Relaxed structures from a DFT study of Al on Mo's site in free-standing monolayer 2H-MoTe2

They can include metastable forms and reference structures, such as a clean host or a free molecule. Learned potentials proposed many of the starting structures, and made any amorphous part.

A slab (AlMo35Te72, net moment 3 μB), relaxed in r2SCAN+rVV10:
108
Lattice="21.2375 0 0 -10.6187 18.3922 0 0 0 20" pbc="T T F"
Te 3.578 2.065 8.128
Te -0.052 2.264 8.059
Te -8.684 17.218 8.061
Te 7.106 2.046 8.197
Te 10.63 2.044 8.217
Te 14.161 2.025 8.245
Te 5.325 5.131 8.197
Te 8.861 5.116 8.208
Te 12.394 5.105 8.228
Te 15.925 5.107 8.227
Te -1.798 5.204 8.15
Te 1.793 5.163 8.174
Te -3.544 8.194 8.216
Te 0.008 8.199 8.214
Te 3.55 8.2 8.2
Te 7.086 8.184 8.217
Te 10.618 8.181 8.228
Te 14.157 8.174 8.216
Te -5.295 11.226 8.216
Te -1.758 11.246 8.21
Te 5.31 11.243 8.235
Te 12.386 11.238 8.227
Te 1.775 11.251 8.219
Te 8.834 11.252 8.245
Te -7.011 14.233 8.15
Te -3.513 14.299 8.214
Te 0.013 14.303 8.219
Te 7.041 14.304 8.219
Te 5.289 17.337 8.219
Te -5.25 17.363 8.173
Te -1.742 17.366 8.2
Te 1.773 17.369 8.235
Te 17.694 2.009 8.268
Te 3.548 14.309 8.27
Te 10.587 14.319 8.268
Te 8.972 17.441 8.657
Al 0.688 0.4 9.786
Mo 3.615 0.039 9.932
Mo 1.841 3.109 9.932
Mo 10.615 0.004 10.017
Mo 5.313 3.067 9.97
Mo 8.859 3.074 10.003
Mo 12.387 3.058 10.023
Mo 15.918 3.075 10.032
Mo -1.814 3.234 9.977
Mo -0.012 6.135 9.985
Mo 7.092 6.135 10.003
Mo 10.619 6.131 10.015
Mo 14.162 6.141 10.018
Mo -3.533 6.154 10.011
Mo 3.55 6.163 9.99
Mo -1.768 9.211 10.009
Mo 1.785 9.207 10.008
Mo 5.311 9.19 10.017
Mo 8.842 9.199 10.023
Mo 12.4 9.194 10.018
Mo 15.924 9.194 10.015
Mo 3.535 12.244 10.033
Mo 10.622 12.248 10.032
Mo -7.056 12.256 10.011
Mo -3.525 12.255 10.009
Mo 0.002 12.262 10.018
Mo 7.052 12.276 10.046
Mo -8.725 15.205 9.977
Mo -5.311 15.315 9.985
Mo -1.753 15.334 10.008
Mo 1.753 15.331 10.033
Mo -3.506 18.385 9.99
Mo 3.539 18.361 10.046
Mo 8.722 15.164 10.112
Mo 5.327 15.337 10.072
Mo 6.874 18.363 10.112
Te -0.05 2.098 11.713
Te -8.827 17.302 11.712
Te 3.542 2.045 11.758
Te 7.075 2.046 11.778
Te 10.61 2.048 11.812
Te 14.153 2.043 11.822
Te 17.719 2.085 11.81
Te 1.783 5.102 11.764
Te 5.31 5.104 11.778
Te 8.849 5.109 11.805
Te 12.39 5.111 11.809
Te 15.931 5.126 11.813
Te -1.769 5.177 11.832
Te -3.537 8.19 11.808
Te 0.01 8.175 11.787
Te 3.54 8.171 11.81
Te 7.079 8.164 11.812
Te 10.621 8.174 11.809
Te 14.161 8.176 11.819
Te -5.294 11.234 11.808
Te -1.766 11.242 11.814
Te 1.76 11.231 11.82
Te 5.295 11.213 11.829
Te 8.846 11.235 11.822
Te 12.405 11.233 11.813
Te -7.02 14.272 11.832
Te -3.534 14.313 11.788
Te -0.012 14.3 11.82
Te 3.514 14.29 11.824
Te 10.666 14.303 11.81
Te 8.679 17.272 11.839
Te -5.308 17.384 11.765
Te -1.772 17.372 11.81
Te 1.74 17.371 11.829
Te 7.001 14.239 11.941
Te 5.213 17.336 11.941

A slab (AlMo35Te72, net moment 5 μB), relaxed in r2SCAN+rVV10:
108
Lattice="21.2375 0 0 -10.6187 18.3922 0 0 0 20" pbc="T T F"
Te -1.766 5.193 8.123
Te 1.77 5.196 8.12
Te -7.002 14.259 8.139
Te 7.005 14.258 8.139
Te -5.208 17.332 8.132
Te 5.214 17.334 8.135
Te 3.534 2.035 8.246
Te 7.089 2.042 8.2
Te 14.151 2.042 8.2
Te 17.706 2.036 8.243
Te 10.62 2.051 8.192
Te 5.303 5.12 8.208
Te 8.848 5.114 8.205
Te 12.392 5.114 8.204
Te 15.937 5.12 8.209
Te -3.544 8.187 8.201
Te 0.001 8.192 8.221
Te 3.548 8.188 8.201
Te 7.085 8.178 8.19
Te 10.62 8.184 8.204
Te 14.156 8.178 8.19
Te -5.297 11.227 8.199
Te -1.76 11.24 8.189
Te 1.764 11.24 8.189
Te 5.3 11.228 8.199
Te 8.844 11.248 8.199
Te 12.396 11.248 8.199
Te -3.511 14.289 8.206
Te 0.002 14.295 8.19
Te 3.515 14.29 8.206
Te 10.621 14.341 8.243
Te -8.705 17.327 8.205
Te 8.709 17.325 8.205
Te -1.747 17.368 8.197
Te 1.751 17.368 8.196
Te 0.003 2.096 8.39
Mo 10.621 0.013 9.993
Mo 5.338 3.078 9.995
Mo 8.857 3.061 9.994
Mo 12.383 3.062 9.994
Mo 15.904 3.076 9.995
Mo -1.838 3.301 10.002
Mo 1.84 3.309 10.002
Mo -3.505 6.146 9.997
Mo 0.002 6.12 10
Mo 3.508 6.147 9.997
Mo 7.076 6.149 9.995
Mo 10.62 6.137 9.994
Mo 14.164 6.148 9.995
Mo -1.782 9.217 9.996
Mo 1.785 9.216 9.996
Mo 5.322 9.191 9.995
Mo 8.839 9.204 9.993
Mo 12.401 9.204 9.993
Mo 15.919 9.19 9.994
Mo -3.521 12.244 9.993
Mo 3.525 12.244 9.994
Mo 10.62 12.25 9.99
Mo -7.055 12.268 9.992
Mo 0.002 12.257 9.994
Mo 7.057 12.268 9.992
Mo -8.68 15.222 9.987
Mo 8.681 15.219 9.987
Mo -5.286 15.321 9.991
Mo -1.746 15.323 9.993
Mo 1.749 15.324 9.993
Mo 5.291 15.321 9.991
Al 10.619 18.072 9.972
Mo -6.862 18.313 9.989
Mo 6.87 18.319 9.989
Mo -3.519 18.372 9.993
Mo 3.523 18.372 9.993
Te 0.003 2.122 11.633
Te 3.538 2.028 11.744
Te 17.701 2.03 11.748
Te 10.621 14.344 11.732
Te 7.09 2.04 11.788
Te 14.15 2.041 11.787
Te 10.62 2.051 11.796
Te 5.305 5.119 11.783
Te 8.849 5.113 11.784
Te 12.392 5.114 11.784
Te 15.935 5.119 11.782
Te -3.546 8.189 11.791
Te 0.001 8.195 11.773
Te 3.549 8.19 11.791
Te 7.086 8.179 11.799
Te 10.62 8.185 11.782
Te 14.154 8.179 11.798
Te -5.298 11.23 11.787
Te -1.761 11.243 11.801
Te 1.765 11.243 11.801
Te 5.302 11.23 11.788
Te 8.846 11.25 11.785
Te 12.395 11.251 11.785
Te -7.006 14.263 11.84
Te -3.513 14.291 11.779
Te 0.002 14.296 11.797
Te 3.517 14.292 11.779
Te 7.009 14.263 11.842
Te -8.718 17.337 11.757
Te -5.212 17.332 11.849
Te 5.218 17.334 11.847
Te 8.722 17.336 11.757
Te -1.747 17.368 11.789
Te 1.751 17.368 11.79
Te -1.769 5.198 11.877
Te 1.773 5.201 11.88

A slab (AlMo35Te72, charge +1, net moment 4 μB), relaxed in r2SCAN+rVV10:
108
Lattice="21.2375 0 0 -10.6187 18.3922 0 0 0 20" pbc="T T F"
Te -1.773 5.165 8.137
Te 1.776 5.166 8.137
Te 3.565 2.047 8.209
Te 7.097 2.046 8.206
Te 14.143 2.046 8.207
Te 17.675 2.047 8.208
Te 10.62 2.051 8.197
Te 5.312 5.123 8.212
Te 8.852 5.116 8.207
Te 12.388 5.116 8.207
Te 15.928 5.123 8.213
Te -3.545 8.183 8.203
Te 0.002 8.174 8.228
Te 3.548 8.183 8.204
Te 7.086 8.179 8.195
Te 10.62 8.181 8.207
Te 14.154 8.178 8.195
Te -5.3 11.229 8.203
Te -1.763 11.239 8.196
Te 1.767 11.239 8.196
Te 5.303 11.229 8.203
Te 8.846 11.242 8.208
Te 12.395 11.242 8.207
Te -7.031 14.269 8.164
Te -3.527 14.298 8.218
Te 0.002 14.298 8.199
Te 3.53 14.298 8.219
Te 7.033 14.268 8.164
Te 10.62 14.315 8.219
Te -8.715 17.337 8.226
Te 8.72 17.336 8.227
Te -5.23 17.351 8.158
Te -1.75 17.37 8.201
Te 1.753 17.37 8.201
Te 5.234 17.352 8.159
Te 0.002 2.094 8.377
Mo 10.621 0.013 10.001
Mo 5.33 3.074 10
Mo 8.861 3.066 10.001
Mo 12.379 3.067 10.001
Mo 15.911 3.073 10.001
Mo 1.882 3.243 10
Mo 19.357 3.24 10
Mo -3.509 6.139 10
Mo 0.002 6.085 10
Mo 3.512 6.138 10
Mo 7.081 6.148 10.001
Mo 10.62 6.138 10.001
Mo 14.158 6.148 10.001
Mo -1.784 9.207 10
Mo 1.786 9.207 10.001
Mo 5.322 9.19 10.001
Mo 8.843 9.199 10.001
Mo 12.397 9.199 10.001
Mo 15.918 9.189 10.001
Mo -3.529 12.245 10
Mo 3.532 12.245 10.001
Mo -7.06 12.264 10.001
Mo 0.002 12.256 10.001
Mo 7.061 12.265 10.001
Mo 10.621 12.259 10.001
Mo -8.749 15.216 10.001
Mo 8.752 15.215 10.001
Mo -5.314 15.336 10.001
Mo -1.752 15.329 10.001
Mo 1.754 15.329 10.001
Mo 5.317 15.337 10.001
Al 10.623 18.08 10.001
Mo -6.891 18.385 10.001
Mo -3.519 18.378 10.001
Mo 3.522 18.378 10.001
Mo 6.895 18.387 10.001
Te 0.003 2.093 11.622
Te 3.564 2.047 11.792
Te 7.096 2.046 11.795
Te 14.144 2.046 11.795
Te 17.676 2.047 11.793
Te 10.62 2.051 11.805
Te 5.312 5.123 11.789
Te 8.852 5.116 11.794
Te 12.388 5.116 11.795
Te 15.928 5.123 11.788
Te -3.545 8.182 11.798
Te 0.001 8.174 11.773
Te 3.548 8.182 11.798
Te 7.086 8.179 11.806
Te 10.62 8.181 11.795
Te 14.154 8.178 11.806
Te -5.3 11.229 11.798
Te -1.764 11.239 11.805
Te 1.767 11.239 11.806
Te 5.303 11.229 11.799
Te 8.846 11.242 11.794
Te 12.395 11.242 11.795
Te -7.031 14.269 11.837
Te -3.527 14.298 11.783
Te 0.001 14.297 11.803
Te 3.53 14.298 11.784
Te 7.034 14.268 11.837
Te 10.621 14.315 11.783
Te -8.715 17.337 11.776
Te 8.721 17.336 11.775
Te -5.23 17.351 11.843
Te -1.75 17.37 11.8
Te 1.753 17.37 11.801
Te 5.234 17.352 11.842
Te -1.773 5.165 11.863
Te 1.776 5.166 11.863

A slab (AlMo35Te72, charge +1, net moment 2 μB), relaxed in r2SCAN+rVV10:
108
Lattice="21.2375 0 0 -10.6187 18.3922 0 0 0 20" pbc="T T F"
Te -8.638 17.321 8.036
Te 8.605 17.295 8.036
Te 10.62 14.254 8.105
Te 5.214 17.344 8.128
Te -5.22 17.358 8.148
Te 10.625 2.048 8.203
Te 3.526 2.079 8.248
Te 7.089 2.052 8.22
Te 14.173 2.052 8.223
Te -1.745 5.145 8.199
Te 1.751 5.139 8.218
Te 5.299 5.121 8.237
Te 8.849 5.11 8.218
Te 12.399 5.108 8.227
Te 15.951 5.113 8.236
Te -3.536 8.162 8.244
Te 3.54 8.171 8.226
Te 7.078 8.165 8.209
Te 10.621 8.161 8.197
Te 14.164 8.164 8.207
Te -5.292 11.218 8.193
Te -1.763 11.227 8.212
Te 1.762 11.227 8.216
Te 5.292 11.213 8.189
Te 8.838 11.213 8.187
Te 12.402 11.212 8.189
Te 7.038 14.249 8.164
Te -7.049 14.263 8.164
Te -3.523 14.288 8.209
Te -0.001 14.291 8.201
Te 3.52 14.282 8.205
Te -1.75 17.367 8.208
Te 1.758 17.369 8.218
Te 17.749 2.059 8.27
Te 0.004 8.16 8.269
Te -0.007 1.916 8.647
Al 10.6 17.587 9.736
Mo 8.852 15.238 9.912
Mo 12.375 15.26 9.914
Mo 10.618 0.015 10.008
Mo 12.388 3.05 10.013
Mo 5.328 3.072 10.025
Mo 8.868 3.062 10.011
Mo 15.933 3.076 10.032
Mo -3.503 6.109 10.047
Mo 3.516 6.145 10.04
Mo 7.08 6.137 10.017
Mo 10.62 6.135 10.009
Mo 14.178 6.137 10.02
Mo -1.776 9.208 10.031
Mo 1.789 9.203 10.03
Mo 5.317 9.196 10.011
Mo 8.857 9.184 9.996
Mo 12.387 9.178 9.997
Mo 15.913 9.197 10.014
Mo -7.059 12.24 9.982
Mo -3.538 12.241 10.003
Mo 3.544 12.242 10.002
Mo 7.056 12.23 9.983
Mo -0.003 12.26 10.013
Mo 10.618 12.26 9.959
Mo -5.308 15.341 9.976
Mo -1.755 15.321 10.003
Mo 1.758 15.312 10.002
Mo 5.297 15.344 9.976
Mo 6.89 18.342 9.978
Mo -6.929 18.376 9.967
Mo -3.523 18.38 10.004
Mo 3.554 18.379 10.004
Mo 1.872 3.249 10.112
Mo -1.836 3.288 10.113
Mo -0.01 6.094 10.073
Te 10.618 14.304 11.747
Te -8.814 17.413 11.687
Te 8.768 17.387 11.687
Te 3.584 2.014 11.82
Te 7.103 2.037 11.806
Te 10.623 2.043 11.819
Te 14.156 2.035 11.808
Te 17.696 2.001 11.811
Te 0.014 2.271 11.849
Te 5.32 5.118 11.816
Te 8.856 5.11 11.806
Te 12.389 5.108 11.801
Te 15.928 5.113 11.828
Te -3.556 8.193 11.817
Te 0.005 8.202 11.821
Te 3.561 8.199 11.827
Te 7.094 8.181 11.807
Te 10.62 8.176 11.803
Te 14.147 8.181 11.813
Te -5.315 11.245 11.806
Te 5.314 11.238 11.807
Te 8.857 11.242 11.771
Te 12.383 11.242 11.768
Te -1.773 11.253 11.82
Te 1.773 11.252 11.814
Te -7.104 14.309 11.751
Te -3.548 14.301 11.779
Te -0.001 14.302 11.811
Te 3.544 14.294 11.782
Te 7.093 14.296 11.75
Te -5.262 17.346 11.817
Te 5.244 17.329 11.841
Te -1.757 17.364 11.803
Te 1.764 17.365 11.793
Te 1.795 5.21 11.938
Te -1.783 5.213 11.964

A slab (AlMo35Te72, charge +1), relaxed in r2SCAN+rVV10:
108
Lattice="21.2375 0 0 -10.6187 18.3922 0 0 0 20" pbc="T T F"
Te -8.644 17.318 8.033
Te 8.633 17.306 8.043
Te 10.622 14.256 8.112
Te -5.23 17.349 8.119
Te 5.23 17.342 8.119
Te 10.629 2.048 8.181
Te 3.494 2.066 8.222
Te 7.073 2.054 8.211
Te 14.187 2.052 8.218
Te 5.298 5.129 8.202
Te 8.85 5.112 8.209
Te 12.402 5.108 8.215
Te 15.956 5.116 8.216
Te -1.739 5.16 8.194
Te 1.76 5.176 8.187
Te -3.536 8.172 8.235
Te 3.545 8.171 8.235
Te 7.082 8.169 8.208
Te 10.624 8.166 8.191
Te 14.165 8.167 8.205
Te -5.293 11.223 8.19
Te -1.76 11.231 8.214
Te 1.766 11.229 8.216
Te 5.298 11.218 8.191
Te 8.842 11.217 8.195
Te 12.403 11.217 8.194
Te -7.052 14.263 8.165
Te -3.523 14.287 8.203
Te 0.004 14.292 8.193
Te 3.528 14.282 8.207
Te 7.05 14.254 8.17
Te -1.751 17.368 8.198
Te 1.765 17.369 8.208
Te 17.782 2.055 8.27
Te 0.004 8.17 8.265
Te 0.019 1.918 8.724
Al 10.617 17.563 9.758
Mo 8.859 15.246 9.921
Mo 12.379 15.261 9.918
Mo 10.621 0.023 9.993
Mo 12.387 3.048 9.998
Mo 5.291 3.099 9.996
Mo 8.872 3.057 9.992
Mo 15.955 3.087 10.018
Mo -3.51 6.116 10.03
Mo 3.529 6.11 10.025
Mo 7.066 6.128 10.006
Mo 10.623 6.139 9.999
Mo 14.185 6.132 10.009
Mo -1.774 9.207 10.029
Mo 1.78 9.204 10.029
Mo 5.325 9.201 10.012
Mo 8.863 9.179 9.996
Mo 12.386 9.178 9.995
Mo 15.917 9.202 10.009
Mo -7.054 12.241 9.985
Mo -3.54 12.244 10.001
Mo 3.548 12.239 10.004
Mo 7.057 12.233 9.989
Mo 0.003 12.266 10.011
Mo 10.624 12.263 9.967
Mo -5.305 15.35 9.968
Mo -1.751 15.32 9.993
Mo 1.759 15.314 9.996
Mo 5.305 15.348 9.976
Mo 6.898 18.342 9.974
Mo -6.907 18.378 9.955
Mo -3.545 18.372 9.983
Mo 3.564 18.376 9.994
Mo -1.831 3.317 10.115
Mo 1.884 3.302 10.071
Mo 0.002 6.1 10.075
Te -8.79 17.44 11.684
Te 8.781 17.409 11.689
Te 3.55 2.018 11.791
Te 7.079 2.046 11.768
Te 10.623 2.043 11.807
Te 14.168 2.041 11.787
Te 17.717 2.005 11.804
Te 5.316 5.109 11.821
Te 8.856 5.104 11.789
Te 12.393 5.104 11.788
Te 15.936 5.114 11.821
Te -3.555 8.191 11.811
Te 0.005 8.205 11.825
Te 3.561 8.18 11.81
Te 7.097 8.173 11.803
Te 10.624 8.171 11.803
Te 14.151 8.177 11.805
Te -5.311 11.245 11.808
Te 5.316 11.238 11.814
Te 8.859 11.24 11.774
Te 12.388 11.241 11.772
Te -1.77 11.257 11.815
Te 1.775 11.254 11.815
Te -7.096 14.315 11.751
Te -3.545 14.306 11.772
Te 0.001 14.309 11.808
Te 3.547 14.298 11.777
Te 7.097 14.304 11.756
Te 10.624 14.308 11.755
Te -5.258 17.349 11.815
Te 5.252 17.335 11.84
Te -1.762 17.373 11.781
Te 1.766 17.372 11.781
Te 0.021 2.397 11.967
Te -1.785 5.22 11.962
Te 1.784 5.18 11.95

A slab (AlMo35Te72, charge +1), relaxed in r2SCAN+rVV10:
108
Lattice="21.2375 0 0 -10.6187 18.3922 0 0 0 20" pbc="T T F"
Te -1.776 5.171 8.148
Te 1.78 5.172 8.149
Te -7.029 14.27 8.148
Te 7.033 14.269 8.15
Te -5.25 17.349 8.149
Te 5.255 17.348 8.149
Te 3.537 2.042 8.211
Te 7.085 2.039 8.213
Te 10.621 2.049 8.196
Te 14.157 2.039 8.213
Te 17.706 2.041 8.213
Te 0.002 2.166 8.215
Te 5.308 5.117 8.213
Te 8.85 5.11 8.212
Te 12.392 5.11 8.213
Te 15.934 5.116 8.213
Te -3.543 8.186 8.209
Te 0.002 8.183 8.227
Te 3.547 8.186 8.208
Te 7.085 8.174 8.197
Te 10.621 8.178 8.213
Te 14.157 8.174 8.196
Te -5.301 11.231 8.209
Te -1.762 11.244 8.198
Te 1.766 11.244 8.2
Te 5.306 11.231 8.209
Te 8.844 11.242 8.213
Te 12.397 11.241 8.214
Te -3.531 14.303 8.227
Te 0.002 14.3 8.199
Te 3.535 14.302 8.227
Te 10.621 14.314 8.213
Te -8.742 17.311 8.215
Te 8.748 17.313 8.22
Te -1.756 17.372 8.208
Te 1.76 17.372 8.209
Al 0.005 0.003 9.903
Mo 10.62 0.02 10.004
Mo 5.313 3.068 10.001
Mo 8.86 3.058 10.004
Mo 12.383 3.057 10.004
Mo 15.928 3.067 10.002
Mo -1.84 3.23 9.996
Mo 1.845 3.23 9.995
Mo -3.513 6.139 10.004
Mo 0.002 6.1 10
Mo 3.518 6.14 10.004
Mo 7.078 6.144 10.004
Mo 10.62 6.132 10.004
Mo 14.165 6.145 10.004
Mo -1.78 9.215 10.004
Mo 1.785 9.214 10.005
Mo 5.327 9.188 10.005
Mo 8.839 9.196 10.004
Mo 12.404 9.195 10.004
Mo 15.914 9.188 10.004
Mo -3.528 12.243 10.004
Mo 3.533 12.243 10.005
Mo -7.059 12.281 10.003
Mo 0.001 12.263 10.005
Mo 7.064 12.28 10.004
Mo 10.62 12.262 10.002
Mo -8.742 15.185 9.995
Mo 8.746 15.184 9.997
Mo -5.335 15.344 10
Mo -1.747 15.332 10.004
Mo 1.751 15.33 10.005
Mo 5.338 15.344 10.001
Mo -6.901 18.376 9.994
Mo -3.542 18.369 10.003
Mo 3.548 18.37 10.004
Mo 6.903 18.374 9.997
Te 0.002 2.119 11.719
Te -8.783 17.335 11.719
Te 8.785 17.334 11.722
Te 3.532 2.04 11.784
Te 7.083 2.039 11.792
Te 10.621 2.05 11.812
Te 14.159 2.038 11.794
Te 17.711 2.039 11.785
Te 5.307 5.115 11.793
Te 8.849 5.109 11.796
Te 12.393 5.11 11.795
Te 15.935 5.115 11.793
Te -3.543 8.184 11.799
Te 0.002 8.179 11.779
Te 3.547 8.184 11.801
Te 7.085 8.173 11.812
Te 10.621 8.178 11.796
Te 14.157 8.174 11.813
Te -5.302 11.232 11.8
Te -1.763 11.244 11.811
Te 1.766 11.244 11.81
Te 5.307 11.232 11.8
Te 8.845 11.243 11.794
Te 12.397 11.243 11.792
Te -3.534 14.305 11.779
Te 0.002 14.301 11.81
Te 3.538 14.304 11.78
Te 10.621 14.318 11.785
Te -5.259 17.351 11.85
Te -1.758 17.372 11.801
Te 1.761 17.372 11.8
Te -1.773 5.164 11.851
Te 1.778 5.163 11.85
Te -7.034 14.275 11.851
Te 7.038 14.274 11.852
Te 5.262 17.35 11.852

A slab (AlMo35Te72, charge +1, net moment 2 μB), relaxed in HSE06:
108
Lattice="21.0747 0 0 -10.5374 18.2512 0 0 0 20" pbc="T T F"
Te 10.535 14.147 8.114
Te -8.579 17.187 8.051
Te -5.18 17.224 8.143
Te 5.166 17.209 8.118
Te 8.532 17.155 8.052
Te 7.036 2.036 8.218
Te 10.541 2.034 8.199
Te 14.061 2.037 8.222
Te 3.504 2.061 8.248
Te -1.739 5.119 8.182
Te 1.737 5.113 8.206
Te 5.256 5.087 8.233
Te 8.779 5.073 8.216
Te 12.302 5.07 8.226
Te 15.827 5.08 8.23
Te -3.514 8.105 8.242
Te 3.511 8.116 8.22
Te 7.022 8.106 8.207
Te 10.537 8.1 8.196
Te 14.052 8.104 8.204
Te -5.256 11.135 8.192
Te -1.753 11.144 8.209
Te 1.745 11.146 8.214
Te 5.248 11.129 8.188
Te 8.767 11.129 8.188
Te 12.304 11.129 8.192
Te 6.978 14.139 8.166
Te -6.999 14.156 8.165
Te -3.501 14.181 8.21
Te -0.005 14.184 8.199
Te 3.49 14.174 8.205
Te -1.738 17.235 8.205
Te 1.74 17.238 8.218
Te 17.61 2.039 8.277
Te 0.002 8.103 8.264
Te -0.011 1.925 8.636
Al 10.514 17.445 9.763
Mo 8.773 15.109 9.915
Mo 12.282 15.132 9.917
Mo 10.532 0.019 9.999
Mo 8.8 3.041 10.001
Mo 12.29 3.025 10.003
Mo 5.29 3.056 10.013
Mo 15.801 3.066 10.021
Mo -3.479 6.064 10.035
Mo 3.486 6.109 10.027
Mo 7.023 6.093 10.006
Mo 10.536 6.09 9.999
Mo 14.071 6.093 10.01
Mo -1.764 9.141 10.02
Mo 1.773 9.136 10.018
Mo 5.272 9.128 10.001
Mo 8.786 9.115 9.988
Mo 12.29 9.107 9.989
Mo 15.786 9.129 10.005
Mo -7.004 12.149 9.976
Mo -3.514 12.148 9.995
Mo 3.513 12.15 9.993
Mo 6.995 12.136 9.976
Mo -0.008 12.17 10.003
Mo 10.533 12.166 9.955
Mo -5.272 15.228 9.97
Mo -1.743 15.206 9.994
Mo 1.741 15.195 9.994
Mo 5.25 15.233 9.97
Mo -6.869 18.228 9.96
Mo -3.497 18.237 9.995
Mo 3.529 18.237 9.995
Mo 6.816 18.185 9.972
Mo 1.86 3.243 10.092
Mo -1.821 3.291 10.092
Mo -0.018 6.051 10.058
Te -7.047 14.197 11.744
Te 7.026 14.182 11.741
Te 10.534 14.19 11.739
Te 8.674 17.236 11.688
Te -8.732 17.268 11.689
Te 3.557 2.001 11.794
Te 7.047 2.023 11.788
Te 10.539 2.03 11.803
Te 14.045 2.021 11.789
Te 17.561 1.987 11.779
Te 0.013 2.242 11.801
Te 5.275 5.085 11.798
Te 8.785 5.073 11.789
Te 12.293 5.07 11.782
Te 15.805 5.08 11.813
Te -3.532 8.133 11.798
Te 0.003 8.141 11.801
Te 3.53 8.141 11.811
Te 7.036 8.12 11.79
Te 10.536 8.114 11.788
Te 14.036 8.12 11.798
Te -5.276 11.159 11.792
Te -1.762 11.169 11.803
Te 1.755 11.168 11.796
Te 5.268 11.151 11.793
Te 8.783 11.155 11.758
Te 12.287 11.156 11.754
Te -3.523 14.194 11.762
Te -0.004 14.194 11.795
Te 3.511 14.185 11.766
Te -5.22 17.214 11.808
Te -1.745 17.232 11.788
Te 1.746 17.234 11.774
Te 5.192 17.195 11.837
Te -1.772 5.179 11.949
Te 1.778 5.176 11.917

A slab (AlMo35Te72, charge +1), relaxed in HSE06:
108
Lattice="21.0747 0 0 -10.5374 18.2512 0 0 0 20" pbc="T T F"
Te -1.76 5.137 8.146
Te 1.762 5.137 8.147
Te -6.971 14.158 8.146
Te 6.97 14.157 8.147
Te -5.21 17.21 8.146
Te 5.209 17.208 8.145
Te 3.508 2.026 8.234
Te 7.03 2.019 8.22
Te 10.538 2.033 8.201
Te 14.046 2.019 8.219
Te 17.57 2.024 8.236
Te 0.001 2.162 8.227
Te 5.264 5.08 8.219
Te 8.779 5.068 8.222
Te 12.297 5.068 8.223
Te 15.812 5.078 8.22
Te -3.519 8.122 8.218
Te 0 8.121 8.234
Te 3.519 8.123 8.216
Te 7.029 8.109 8.202
Te 10.538 8.114 8.221
Te 14.046 8.109 8.201
Te -5.263 11.143 8.217
Te 5.262 11.142 8.216
Te -1.751 11.157 8.205
Te 1.75 11.157 8.206
Te 8.77 11.152 8.219
Te 12.304 11.153 8.219
Te -3.505 14.192 8.235
Te 0 14.19 8.205
Te 3.505 14.191 8.234
Te 10.537 14.198 8.233
Te -8.666 17.171 8.223
Te -1.744 17.238 8.217
Te 1.745 17.238 8.218
Te 8.667 17.171 8.227
Al 0.003 -0.001 9.903
Mo 10.537 0.023 10.004
Mo 8.791 3.029 10.004
Mo 12.286 3.027 10.004
Mo 15.793 3.049 10.003
Mo 5.282 3.051 10.002
Mo -1.818 3.232 9.997
Mo 1.819 3.229 9.996
Mo -3.482 6.087 10.004
Mo 0 6.053 10
Mo 3.484 6.091 10.003
Mo 7.018 6.097 10.004
Mo 10.537 6.084 10.005
Mo 14.059 6.098 10.004
Mo -1.768 9.144 10.004
Mo 1.769 9.143 10.004
Mo 5.287 9.115 10.004
Mo 8.766 9.124 10.004
Mo 12.31 9.123 10.004
Mo 15.787 9.115 10.004
Mo -3.503 12.148 10.004
Mo 3.504 12.147 10.004
Mo -7.005 12.191 10.003
Mo -0.001 12.168 10.004
Mo 7.004 12.188 10.003
Mo 10.537 12.151 10.002
Mo -8.654 15.061 9.994
Mo 8.653 15.061 9.995
Mo -5.297 15.227 10
Mo -1.734 15.212 10.004
Mo 1.735 15.211 10.004
Mo 5.295 15.226 10
Mo -6.833 18.215 9.994
Mo -3.523 18.223 10.003
Mo 3.526 18.224 10.003
Mo 6.831 18.211 9.996
Te 0.001 2.116 11.71
Te -8.709 17.195 11.709
Te 8.706 17.193 11.71
Te 3.503 2.023 11.762
Te 7.028 2.019 11.786
Te 10.538 2.033 11.807
Te 14.048 2.018 11.787
Te 17.575 2.021 11.763
Te 5.262 5.078 11.787
Te 8.778 5.068 11.787
Te 12.297 5.068 11.786
Te 15.814 5.077 11.787
Te -3.518 8.121 11.79
Te 0.001 8.118 11.771
Te 3.519 8.122 11.791
Te 7.03 8.109 11.806
Te 10.538 8.115 11.787
Te 14.046 8.109 11.807
Te -5.264 11.144 11.791
Te 5.264 11.144 11.792
Te -1.751 11.157 11.803
Te 1.751 11.157 11.802
Te 8.771 11.155 11.786
Te 12.304 11.155 11.785
Te -3.509 14.194 11.77
Te 0 14.19 11.803
Te 3.508 14.192 11.771
Te 10.538 14.205 11.762
Te -1.746 17.238 11.791
Te 1.746 17.238 11.79
Te -1.758 5.13 11.855
Te 1.76 5.13 11.852
Te -6.977 14.165 11.851
Te 6.976 14.163 11.851
Te -5.219 17.211 11.852
Te 5.217 17.209 11.855
